Relaxed point defects in AsPIn2 (I-42d)

Each is one defect in a periodic cell, named by the atoms that it adds and removes. Nearby atoms may have rearranged, and its site needn't be the most stable one. Unless it was free, the lattice is the bulk crystal's, which may come from another functional.

One P vacancy (As32In64P31, charge +3), relaxed in r2SCAN:
127
Lattice="0 -12.0141 -12.0048 -12.0141 0 -12.0048 12.0141 0 -12.0048" pbc="T T T"
In -1.842 -10.226 -31.867
In -4.638 -10.517 -28.53
In -1.422 -7.442 -28.517
In 1.783 -10.17 -28.154
As -3.032 -11.945 -26.98
P -0.038 -8.953 -26.963
In -7.521 -10.441 -25.531
In 4.536 -10.414 -25.475
In -4.507 -7.569 -25.509
In 1.523 -7.512 -25.461
In -1.503 -4.42 -25.531
In -1.482 -10.444 -25.439
As -5.996 -11.979 -24.027
As 0.002 -12.004 -23.968
P -3.01 -8.998 -24.001
P 3.008 -8.993 -24.002
As -0.026 -5.983 -24.006
In -10.453 -10.537 -22.586
In 7.527 -10.48 -22.57
In 1.593 -4.523 -22.551
In -1.563 -1.471 -22.592
In -4.429 -10.508 -22.496
In 1.581 -10.489 -22.49
In -7.576 -7.505 -22.512
In -1.565 -7.509 -22.498
In 4.453 -7.483 -22.511
In -4.444 -4.508 -22.517
P -8.963 -11.977 -21.06
As -0.061 -3.029 -21.061
P -2.999 -12.004 -21.003
P 3.006 -12.005 -21.011
As -6.007 -9.001 -21.016
As 0 -9.002 -21.008
As 6.011 -8.997 -21.016
P -3.012 -6.008 -21.015
P 3.006 -5.991 -21.011
In 1.832 -1.778 -19.86
In -7.443 -10.594 -19.505
In -1.494 -10.569 -19.504
In 4.493 -10.552 -19.527
In -10.524 -7.381 -19.492
In -4.503 -7.45 -19.507
In 1.515 -7.448 -19.525
In 7.483 -7.402 -19.53
In -7.516 -4.558 -19.506
In -1.489 -4.633 -19.503
In 4.533 -4.582 -19.523
In -4.572 -1.413 -19.517
As -8.979 -8.985 -18.06
As -3.031 -3.02 -18.073
P -5.972 -12.01 -18.004
P 0.004 -12.004 -18.012
P 5.973 -12.004 -18.02
As -3.003 -9.005 -18.013
As 3.006 -8.999 -18.015
As 8.982 -8.972 -17.958
P -6.007 -6.002 -18.024
P 0.004 -6.033 -18.011
P 6.01 -5.995 -17.998
As 3.023 -3.025 -17.949
In -4.551 -10.495 -16.499
In 1.438 -10.502 -16.523
In -7.414 -7.476 -16.493
In -1.449 -7.518 -16.504
In 4.565 -7.506 -16.517
In 1.416 -4.565 -16.504
In -10.565 -4.48 -16.507
In -4.597 -4.523 -16.501
In 7.457 -4.489 -16.514
In -7.462 -1.503 -16.511
In 4.633 -1.485 -16.517
In -1.779 -1.834 -16.164
As -2.997 -12.011 -15.017
As 3.003 -12.003 -15.024
P -6.004 -9.004 -15.008
P 0.003 -9.004 -15.02
P 6.003 -8.997 -15.008
As -9.008 -5.997 -15.015
As -3 -5.995 -15.016
As 3.014 -6.007 -15.001
As 9.002 -5.999 -15.002
P -6.005 -2.991 -15.018
P 0.038 -3.044 -14.957
P 6.011 -3.006 -15.005
As 3.039 -0.054 -14.96
In -1.51 -10.428 -13.536
In -4.506 -7.552 -13.512
In 1.503 -7.582 -13.523
In -1.524 -4.48 -13.451
In -7.498 -4.438 -13.515
In 4.508 -4.437 -13.502
In -10.494 -1.57 -13.538
In -4.534 -1.576 -13.482
In 7.522 -1.56 -13.526
In 1.483 -1.558 -13.429
As 0.002 -12.01 -12.063
P -3 -8.998 -12.02
P 3.008 -9.003 -12.014
As -6.001 -5.992 -12.011
As 0.029 -6.012 -12.001
As 6.004 -6.008 -12.007
P -9.001 -2.994 -12.019
P -3.005 -2.992 -11.999
P 3.012 -3.008 -11.996
P 9.002 -3.006 -12.015
As 6.002 -0.018 -12.02
In -7.516 -1.512 -10.559
In -1.581 -7.471 -10.538
In -4.445 -4.5 -10.503
In 1.57 -4.494 -10.488
In -1.576 -1.501 -10.482
In 4.432 -1.494 -10.495
P 8.963 -0.028 -9.063
As 0.061 -8.978 -9.049
P -2.996 -5.996 -9.006
P 3.009 -6.004 -9.004
As -6.001 -2.991 -9.001
As 0.007 -2.992 -9.004
As 6.003 -3.01 -9.016
In -1.503 -4.543 -7.515
In -4.482 -1.437 -7.507
In 1.501 -1.42 -7.504
P -0.001 -5.97 -6.004
As -2.994 -2.994 -6.003
As 3.002 -2.994 -6.014
In -1.426 -1.49 -4.513
P 0.003 -2.995 -3.012

As in place of one In atom (As33In63P32, charge +2), relaxed in r2SCAN:
128
Lattice="0 -12.0141 -12.0048 -12.0141 0 -12.0048 12.0141 0 -12.0048" pbc="T T T"
In -1.517 -10.643 -31.502
P 5.979 -12.011 -30.032
As 2.994 -9.016 -29.985
In -4.574 -10.522 -28.508
In 1.429 -10.52 -28.482
In -1.437 -7.514 -28.503
As -3.001 -12.012 -27.01
P -6.032 -9.019 -26.985
P -0.005 -9.011 -27.005
P 6.001 -9.017 -27.009
As 2.996 -6.012 -27.009
In -7.514 -10.518 -25.506
In -1.502 -10.451 -25.503
In 4.496 -10.448 -25.507
In -4.505 -7.581 -25.506
In 1.503 -7.582 -25.505
In -1.501 -4.448 -25.503
P -3 -9.007 -24.01
P 3.001 -9.015 -24.007
P 8.982 -9.017 -24.006
As -0.002 -6.015 -24.012
As 6.001 -6.015 -24.004
P -2.988 -2.99 -24.008
P 3.01 -3.028 -24.007
As -11.941 -11.947 -23.946
P -9.113 -9.12 -23.901
As -10.468 -10.517 -22.505
In -4.413 -10.513 -22.507
In 1.565 -10.517 -22.508
In 7.54 -10.522 -22.507
In -1.563 -7.512 -22.503
In 4.435 -7.518 -22.508
In -4.447 -4.513 -22.508
In 1.574 -4.538 -22.513
In -7.575 -7.514 -22.449
In -1.574 -1.521 -22.443
P -9.112 -11.915 -21.119
As -11.95 -9.084 -21.074
As -5.984 -9.015 -21.011
As 0 -9.014 -21.01
As 5.998 -9.015 -21.003
P -3.006 -6.01 -21.012
P 3.006 -6.016 -21.003
P 9.02 -6.026 -21.002
As 0.007 -3.036 -21.011
As 5.983 -2.984 -21.001
In -1.498 -10.577 -19.512
In 4.498 -10.587 -19.508
In -7.517 -10.513 -19.512
In 1.496 -7.452 -19.51
In 7.494 -7.452 -19.508
In -10.457 -7.439 -19.495
In -4.498 -7.434 -19.496
In -7.5 -4.562 -19.499
In -1.515 -4.587 -19.494
In 4.498 -4.578 -19.506
In -4.522 -1.456 -19.498
In 1.44 -1.438 -19.513
As -3.005 -9.02 -18.011
As 3.004 -9.012 -18.011
As 9.025 -9.008 -18.025
P -6.011 -6.01 -18.007
P 0.003 -6.012 -18.008
P 6.001 -6.011 -18
P 12.007 -6.025 -18.023
As -3.007 -3.01 -18.008
As 3 -2.986 -18.028
As 9.004 -3.004 -18.004
P -0.004 -0.004 -17.988
In -4.575 -10.508 -16.508
In 1.433 -10.512 -16.531
In -7.437 -7.5 -16.494
In -1.453 -7.502 -16.519
In 4.562 -7.521 -16.504
In -10.575 -4.506 -16.505
In -4.572 -4.51 -16.509
In 1.429 -4.51 -16.503
In 7.439 -4.506 -16.503
In -7.432 -1.522 -16.52
In -1.451 -1.521 -16.495
In 4.562 -1.499 -16.504
P -0.006 -9.015 -15.025
As -3.009 -6.012 -15.008
As 2.997 -6.04 -14.98
As 9.005 -6.008 -15.004
P -6.006 -3.011 -15.007
P 0 -3.008 -15.002
P 6 -3.008 -15.004
P 12.012 -2.985 -14.983
As 3.001 -0.008 -15.001
As 9.027 -0.009 -14.985
In -1.518 -10.391 -13.513
In -4.521 -7.566 -13.516
In 1.436 -7.583 -13.496
In -7.498 -4.458 -13.517
In -1.519 -4.435 -13.519
In 4.494 -4.442 -13.502
In -10.444 -1.58 -13.515
In -4.49 -1.583 -13.522
In 1.495 -1.568 -13.499
In 7.501 -1.569 -13.498
As -0.005 -5.988 -12.001
As 5.977 -6.035 -12.009
P -3.004 -3.006 -12
P 2.999 -3.006 -12.005
As -5.977 -0.004 -12.005
As -0.002 -0.001 -12.004
As 5.996 -0.007 -12.01
In -1.586 -7.498 -10.565
In -7.565 -1.5 -10.564
In -4.448 -4.507 -10.511
In 1.56 -4.484 -10.498
In -1.567 -1.498 -10.508
In 4.431 -1.503 -10.502
P 2.997 -5.991 -9.003
As -0.009 -3 -9
As 6.001 -3.007 -9.012
P -3.001 -0.005 -9
P 3 -0.004 -9.003
P 8.987 -0.005 -9.004
In -1.502 -4.564 -7.503
In -4.506 -1.429 -7.501
In 1.5 -1.436 -7.505
As 2.996 -3.006 -6.006
P -0.005 -0.004 -6.005
P 6.005 -0.002 -6.003
In -1.434 -1.502 -4.505
As 3.002 -0.004 -3.031
